Relaxed structures from a DFT study of the In vacancy at the perfect screw dislocation in InP (F-43m)

They can include metastable forms and reference structures, such as a clean host or a free molecule. Learned potentials proposed many of the starting structures, and made any amorphous part.

The defect in the perfect supercell (In287P288, charge +1, net moment 2 μB), relaxed in r2SCAN:
575
Lattice="21.7031 -20.4618 0 21.7031 20.4618 0 0 0 16.707" pbc="T T T"
P 21.704 -17.903 -0.001
In 24.116 -17.05 -0.001
P 16.881 -14.498 -0.001
P 24.118 -14.491 -0.001
In 19.293 -13.643 0
In 26.531 -13.638 -0.001
P 12.058 -11.087 0
P 19.294 -11.084 -0.001
In 14.469 -10.233 0
In 21.706 -10.23 0
P 14.469 -7.674 0
P 21.708 -7.672 -0.001
In 9.644 -6.823 0
In 16.881 -6.821 0
In 24.121 -6.82 -0.001
P 9.645 -4.264 0
P 16.88 -4.262 0
P 24.116 -4.261 -0.001
P 31.354 -4.264 0.001
In 4.822 -3.411 0
In 12.056 -3.412 0
In 19.291 -3.409 0
In 26.529 -3.412 -0.002
P 4.823 -0.852 -0.001
P 12.057 -0.853 -0.001
P 26.527 -0.853 -0.001
P 40.994 -0.853 0
P 19.29 -0.85 0
In -0.001 0 -0.001
In 7.234 0 -0.001
In 14.468 0 0
In 21.703 0.001 0
P 7.235 2.559 0
P 14.468 2.559 -0.001
P 21.702 2.56 0
P 28.937 2.556 -0.001
In 9.645 3.412 -0.001
In 16.878 3.414 0
In 24.114 3.411 0
In 31.35 3.402 0
In 38.583 3.404 -0.001
P 9.647 5.97 0
P 16.878 5.973 -0.001
P 24.113 5.969 0
P 31.35 5.962 -0.001
In 19.289 6.825 -0.001
In 26.525 6.82 0
In 33.761 6.816 0
P 19.287 9.382 -0.002
P 26.524 9.378 0
In 21.698 10.232 -0.001
In 28.936 10.228 0
P 21.699 12.79 -0.001
P 28.935 12.787 0
In 24.11 13.642 0
P 24.114 16.2 -0.001
In 34.968 -6.821 2.039
In 20.498 -17.052 2.088
P 20.5 -14.493 2.088
P 27.733 -14.493 2.088
In 15.675 -13.645 2.088
In 22.912 -13.64 2.088
P 15.676 -11.085 2.088
P 22.914 -11.081 2.087
P 30.146 -11.082 2.087
In 10.851 -10.234 2.088
In 18.088 -10.232 2.088
In 25.326 -10.229 2.087
P 10.851 -7.675 2.088
P 18.089 -7.673 2.088
P 25.335 -7.671 2.083
P 32.556 -7.67 2.088
In 13.263 -6.822 2.089
In 20.5 -6.819 2.088
In 27.752 -6.819 2.081
P 6.028 -4.264 2.088
P 13.263 -4.263 2.088
P 20.498 -4.261 2.088
P 27.735 -4.262 2.087
P 34.964 -4.263 2.087
In 8.439 -3.411 2.088
In 15.674 -3.41 2.088
In 22.91 -3.409 2.088
In 30.148 -3.414 2.086
In 37.374 -3.416 2.083
P 1.204 -0.853 2.087
P 8.44 -0.853 2.088
P 15.674 -0.851 2.088
P 22.908 -0.851 2.088
P 30.145 -0.856 2.087
P 37.378 -0.856 2.087
In 3.616 0 2.088
In 10.851 0 2.088
In 18.084 0.003 2.089
In 25.321 0 2.088
In 32.561 -0.022 2.08
In 39.787 -0.002 2.088
P 32.559 2.542 2.083
P 3.617 2.558 2.088
P 10.851 2.559 2.087
P 18.084 2.562 2.088
P 25.32 2.558 2.088
P 39.79 2.557 2.088
In 6.028 3.411 2.088
In 13.262 3.413 2.087
In 20.496 3.413 2.089
In 27.732 3.408 2.088
In 34.967 3.403 2.087
P 13.26 5.971 2.087
P 20.494 5.971 2.088
P 27.731 5.967 2.088
P 34.968 5.963 2.087
In 8.441 6.823 2.088
In 15.665 6.837 2.078
In 22.907 6.822 2.089
In 30.143 6.816 2.088
P 15.661 9.402 2.071
P 22.905 9.38 2.088
P 30.143 9.375 2.088
In 10.855 10.236 2.083
In 18.076 10.238 2.083
In 25.317 10.23 2.088
P 18.061 12.795 2.072
P 25.316 12.789 2.088
In 20.479 13.644 2.078
In 27.729 13.639 2.089
P 20.494 16.201 2.087
In 22.906 17.051 2.087
P 21.704 -17.904 4.176
In 24.115 -17.052 4.177
P 16.882 -14.494 4.176
P 24.116 -14.493 4.176
In 19.294 -13.641 4.176
In 26.527 -13.641 4.176
P 12.059 -11.087 4.176
P 19.295 -11.082 4.176
P 26.529 -11.083 4.176
In 14.47 -10.233 4.176
In 21.707 -10.23 4.176
In 28.941 -10.231 4.176
P 14.471 -7.674 4.176
P 21.71 -7.671 4.175
P 28.942 -7.673 4.176
In 9.643 -6.823 4.177
In 16.883 -6.821 4.177
In 24.124 -6.82 4.173
In 31.353 -6.82 4.174
P 9.645 -4.264 4.176
P 16.881 -4.262 4.176
P 24.117 -4.262 4.176
P 31.35 -4.263 4.177
P 38.581 -4.262 4.175
In 4.821 -3.412 4.176
In 12.056 -3.411 4.177
In 19.292 -3.408 4.177
In 26.529 -3.412 4.176
In 33.761 -3.415 4.174
P 4.822 -0.854 4.176
P 12.056 -0.852 4.176
P 26.528 -0.853 4.176
P 33.763 -0.856 4.177
P 40.994 -0.852 4.176
P 19.29 -0.848 4.178
In -0.001 0 4.176
In 7.233 -0.001 4.176
In 14.467 0.001 4.176
In 21.703 0.002 4.177
In 28.94 -0.003 4.176
In 36.174 -0.004 4.175
P 7.234 2.557 4.176
P 14.467 2.561 4.176
P 21.701 2.561 4.177
P 28.939 2.556 4.175
P 36.174 2.556 4.176
In 9.645 3.411 4.176
In 16.875 3.42 4.174
In 24.114 3.411 4.177
In 31.352 3.4 4.173
In 38.584 3.409 4.176
P 9.645 5.969 4.176
P 16.872 5.982 4.171
P 24.112 5.97 4.177
P 31.352 5.96 4.174
In 12.055 6.824 4.176
In 19.286 6.826 4.175
In 26.525 6.819 4.177
In 33.762 6.816 4.176
P 12.056 9.381 4.175
P 19.283 9.385 4.173
P 26.523 9.378 4.177
In 14.464 10.238 4.171
In 21.696 10.234 4.175
In 28.936 10.227 4.178
P 14.461 12.795 4.161
P 21.688 12.792 4.171
P 28.934 12.786 4.178
In 16.872 13.642 4.171
In 24.104 13.642 4.174
P 24.111 16.199 4.176
In 19.288 17.051 4.176
In 20.498 -17.052 6.265
P 20.499 -14.493 6.265
P 27.732 -14.494 6.265
In 15.677 -13.642 6.265
In 22.91 -13.641 6.265
P 15.677 -11.083 6.265
P 22.911 -11.082 6.265
P 30.144 -11.083 6.265
In 10.852 -10.235 6.265
In 18.089 -10.231 6.265
In 25.323 -10.231 6.265
P 10.852 -7.676 6.265
P 18.092 -7.672 6.265
P 25.324 -7.673 6.265
P 32.554 -7.673 6.264
In 13.263 -6.822 6.265
In 20.504 -6.82 6.265
In 27.735 -6.821 6.265
In 34.962 -6.818 6.265
P 6.026 -4.265 6.264
P 13.263 -4.263 6.265
P 20.499 -4.261 6.265
P 27.733 -4.263 6.265
P 34.966 -4.262 6.265
In 8.438 -3.412 6.265
In 15.674 -3.41 6.265
In 22.911 -3.41 6.265
In 30.144 -3.412 6.265
In 37.378 -3.412 6.265
P 1.205 -0.852 6.265
P 8.439 -0.854 6.265
P 15.673 -0.85 6.265
P 22.91 -0.851 6.265
P 30.144 -0.853 6.265
P 37.378 -0.853 6.265
In 3.616 -0.001 6.265
In 10.85 -0.001 6.265
In 18.083 0.007 6.265
In 25.322 -0.001 6.265
In 32.556 -0.004 6.265
In 39.789 -0.001 6.265
P 3.617 2.558 6.265
P 10.85 2.558 6.265
P 18.08 2.569 6.265
P 25.321 2.558 6.265
P 32.557 2.554 6.265
P 39.79 2.558 6.265
In 6.028 3.41 6.265
In 13.26 3.412 6.265
In 20.494 3.415 6.265
In 27.733 3.408 6.265
In 34.968 3.407 6.265
P 13.26 5.97 6.265
P 20.491 5.974 6.265
P 27.732 5.966 6.265
P 34.968 5.966 6.265
In 8.44 6.821 6.265
In 15.669 6.827 6.265
In 22.904 6.823 6.265
In 30.146 6.812 6.265
P 15.668 9.387 6.265
P 22.901 9.382 6.265
P 30.144 9.372 6.265
In 10.853 10.231 6.265
In 18.08 10.235 6.265
In 25.315 10.231 6.265
P 18.077 12.792 6.265
P 25.309 12.789 6.265
In 20.489 13.644 6.265
In 27.724 13.639 6.265
P 20.495 16.201 6.265
In 22.906 17.052 6.265
P 21.704 -17.904 8.353
In 24.115 -17.052 8.353
P 16.882 -14.494 8.353
P 24.116 -14.493 8.353
In 19.294 -13.641 8.354
In 26.527 -13.641 8.354
P 12.059 -11.087 8.354
P 19.295 -11.082 8.354
P 26.529 -11.083 8.353
In 14.47 -10.233 8.354
In 21.707 -10.23 8.354
In 28.94 -10.231 8.354
P 14.471 -7.674 8.353
P 21.71 -7.671 8.355
P 28.942 -7.673 8.353
In 9.643 -6.823 8.352
In 16.883 -6.821 8.353
In 24.124 -6.82 8.357
In 31.353 -6.82 8.355
P 9.645 -4.264 8.353
P 16.881 -4.262 8.353
P 24.117 -4.262 8.354
P 31.35 -4.263 8.352
P 38.581 -4.262 8.354
In 4.821 -3.412 8.354
In 12.056 -3.411 8.353
In 19.292 -3.408 8.353
In 26.529 -3.412 8.354
In 33.761 -3.415 8.356
P 4.822 -0.853 8.353
P 12.056 -0.852 8.353
P 26.528 -0.853 8.354
P 33.763 -0.856 8.353
P 40.994 -0.852 8.353
P 19.291 -0.848 8.352
In -0.001 0 8.354
In 7.233 -0.001 8.353
In 14.467 0.001 8.353
In 21.703 0.002 8.353
In 28.94 -0.003 8.354
In 36.174 -0.004 8.355
P 7.234 2.557 8.353
P 14.467 2.561 8.353
P 21.702 2.561 8.352
P 28.939 2.556 8.354
P 36.174 2.556 8.353
In 9.645 3.411 8.353
In 16.875 3.42 8.356
In 24.114 3.411 8.353
In 31.353 3.4 8.357
In 38.584 3.409 8.354
P 9.645 5.969 8.353
P 16.872 5.982 8.359
P 24.112 5.969 8.352
P 31.352 5.96 8.355
In 12.055 6.824 8.354
In 19.286 6.826 8.355
In 26.525 6.819 8.353
In 33.762 6.816 8.354
P 12.056 9.381 8.355
P 19.283 9.385 8.356
P 26.523 9.378 8.352
In 14.464 10.238 8.358
In 21.696 10.234 8.355
In 28.936 10.227 8.352
P 14.461 12.795 8.369
P 21.688 12.792 8.359
P 28.934 12.786 8.352
In 16.872 13.642 8.359
In 24.104 13.642 8.356
P 24.111 16.199 8.353
In 19.288 17.051 8.354
In 20.498 -17.052 10.442
P 20.5 -14.493 10.442
P 27.733 -14.493 10.441
In 15.676 -13.645 10.442
In 22.912 -13.64 10.442
P 15.676 -11.085 10.442
P 22.914 -11.081 10.443
P 30.146 -11.082 10.442
In 10.851 -10.234 10.442
In 18.088 -10.232 10.442
In 25.326 -10.229 10.443
P 10.851 -7.675 10.441
P 18.089 -7.673 10.442
P 25.335 -7.671 10.446
P 32.556 -7.67 10.441
In 13.263 -6.822 10.441
In 20.5 -6.819 10.442
In 27.752 -6.819 10.449
P 6.028 -4.264 10.441
P 13.263 -4.263 10.441
P 20.498 -4.26 10.441
P 27.735 -4.262 10.443
P 34.964 -4.263 10.442
In 8.439 -3.412 10.441
In 15.674 -3.41 10.441
In 22.91 -3.409 10.442
In 30.148 -3.414 10.444
In 37.374 -3.416 10.447
P 1.205 -0.852 10.442
P 8.44 -0.853 10.441
P 15.674 -0.851 10.441
P 22.909 -0.851 10.441
P 30.145 -0.855 10.443
P 37.378 -0.856 10.442
In 3.616 0 10.442
In 10.851 0 10.442
In 18.084 0.003 10.441
In 25.321 0 10.442
In 32.561 -0.022 10.45
In 39.787 -0.002 10.442
P 32.559 2.542 10.447
P 3.617 2.558 10.442
P 10.851 2.559 10.442
P 18.084 2.562 10.441
P 25.32 2.558 10.441
P 39.79 2.557 10.441
In 6.028 3.411 10.442
In 13.262 3.413 10.442
In 20.496 3.413 10.441
In 27.732 3.408 10.442
In 34.967 3.403 10.443
P 13.26 5.971 10.442
P 20.495 5.971 10.441
P 27.731 5.967 10.441
P 34.968 5.963 10.443
In 8.441 6.823 10.442
In 22.907 6.822 10.441
In 30.144 6.816 10.442
P 22.905 9.38 10.441
P 30.143 9.375 10.441
In 10.855 10.236 10.447
In 18.076 10.238 10.447
In 25.317 10.23 10.441
P 25.316 12.789 10.441
In 27.729 13.639 10.441
P 20.494 16.201 10.443
In 22.906 17.051 10.442
In 34.968 -6.821 10.491
In 15.665 6.837 10.452
P 15.661 9.402 10.458
P 18.06 12.795 10.458
In 20.479 13.644 10.452
P 21.704 -17.903 12.53
In 24.116 -17.05 12.53
P 16.881 -14.498 12.531
P 24.118 -14.491 12.53
In 19.293 -13.643 12.53
In 26.531 -13.638 12.531
P 12.058 -11.087 12.53
P 19.294 -11.084 12.53
P 26.534 -11.079 12.531
In 14.469 -10.233 12.53
In 21.706 -10.231 12.53
In 28.948 -10.225 12.533
P 14.469 -7.674 12.53
P 21.708 -7.672 12.53
P 28.968 -7.669 12.54
In 9.644 -6.823 12.53
In 16.881 -6.821 12.53
In 24.121 -6.82 12.531
P 9.645 -4.264 12.53
P 16.88 -4.262 12.53
P 24.116 -4.261 12.53
P 31.353 -4.264 12.528
P 38.583 -4.262 12.533
In 4.822 -3.411 12.53
In 12.056 -3.412 12.53
In 19.291 -3.409 12.53
In 26.529 -3.412 12.532
P 4.823 -0.852 12.53
P 12.057 -0.853 12.53
P 26.527 -0.853 12.53
P 33.768 -0.885 12.541
P 40.994 -0.853 12.53
P 19.291 -0.85 12.529
In -0.001 0 12.531
In 7.234 0 12.53
In 14.468 0 12.53
In 21.703 0.001 12.53
In 28.939 -0.003 12.532
In 36.17 -0.013 12.534
P 36.172 2.548 12.531
P 7.235 2.559 12.53
P 14.468 2.559 12.53
P 21.702 2.56 12.53
P 28.938 2.556 12.53
In 9.645 3.412 12.531
In 16.878 3.414 12.53
In 24.114 3.411 12.53
In 31.351 3.402 12.531
In 38.583 3.404 12.531
P 9.647 5.97 12.529
P 16.878 5.973 12.53
P 24.113 5.969 12.53
P 31.35 5.962 12.53
In 12.057 6.825 12.532
In 19.289 6.825 12.53
In 26.525 6.82 12.53
In 33.761 6.816 12.53
P 12.058 9.38 12.532
P 19.287 9.382 12.531
P 26.524 9.378 12.53
In 21.698 10.232 12.53
In 28.936 10.228 12.53
P 21.699 12.79 12.53
P 28.935 12.787 12.529
In 24.11 13.642 12.53
P 24.114 16.2 12.53
In 19.288 17.05 12.532
In 31.401 -6.821 12.56
In 33.783 -3.463 12.567
In 14.45 10.279 12.557
P 14.415 12.828 12.617
In 16.829 13.643 12.557
In 20.494 -17.058 14.618
P 20.497 -14.498 14.618
P 27.742 -14.483 14.618
In 15.675 -13.645 14.619
In 22.909 -13.643 14.619
P 15.676 -11.086 14.618
P 22.912 -11.083 14.618
P 30.167 -11.062 14.618
In 10.851 -10.234 14.618
In 18.087 -10.232 14.619
In 25.324 -10.23 14.619
In 32.588 -10.181 14.618
P 10.851 -7.675 14.618
P 18.088 -7.673 14.618
P 25.329 -7.672 14.618
P 32.668 -7.631 14.618
In 13.263 -6.822 14.618
In 20.5 -6.82 14.619
In 27.744 -6.821 14.618
P 34.966 -4.404 14.618
P 6.028 -4.264 14.618
P 13.263 -4.264 14.618
P 20.497 -4.261 14.618
P 27.736 -4.263 14.618
In 37.334 -3.461 14.618
In 8.439 -3.412 14.618
In 15.674 -3.411 14.618
In 22.91 -3.41 14.618
In 30.151 -3.417 14.618
P 1.207 -0.85 14.618
P 8.44 -0.853 14.618
P 15.674 -0.852 14.618
P 22.908 -0.851 14.618
P 30.145 -0.857 14.618
P 37.366 -0.883 14.618
In 3.619 0.003 14.618
In 10.851 -0.001 14.618
In 18.085 0.003 14.618
In 25.321 -0.001 14.618
In 32.56 -0.014 14.619
In 39.779 -0.019 14.618
P 32.557 2.547 14.618
P 39.784 2.545 14.618
P 3.621 2.562 14.618
P 10.851 2.558 14.618
P 18.084 2.562 14.618
P 25.32 2.558 14.618
In 6.034 3.417 14.618
In 13.262 3.411 14.618
In 20.496 3.413 14.618
In 27.732 3.408 14.619
In 34.967 3.404 14.619
P 13.262 5.969 14.618
P 20.495 5.971 14.618
P 27.731 5.967 14.618
P 34.967 5.963 14.618
In 8.454 6.836 14.618
In 15.67 6.826 14.618
In 22.907 6.822 14.618
In 30.143 6.816 14.619
P 15.67 9.381 14.618
P 22.906 9.38 14.618
P 30.143 9.375 14.618
In 18.078 10.238 14.618
In 25.318 10.231 14.618
P 18.083 12.794 14.618
P 25.317 12.789 14.618
In 20.491 13.644 14.618
In 27.729 13.639 14.618
P 20.498 16.201 14.618
In 22.909 17.053 14.618
P 14.416 12.828 16.621
P 26.535 -11.079 16.705
In 28.948 -10.225 16.704
P 28.969 -7.669 16.697
In 31.401 -6.821 16.677
P 38.583 -4.262 16.703
In 33.783 -3.463 16.67
P 33.768 -0.885 16.696
In 28.939 -0.004 16.705
In 36.17 -0.013 16.703
P 36.172 2.548 16.705
In 12.057 6.825 16.705
P 12.058 9.38 16.704
In 14.451 10.278 16.68
In 16.83 13.643 16.681
In 19.288 17.05 16.704
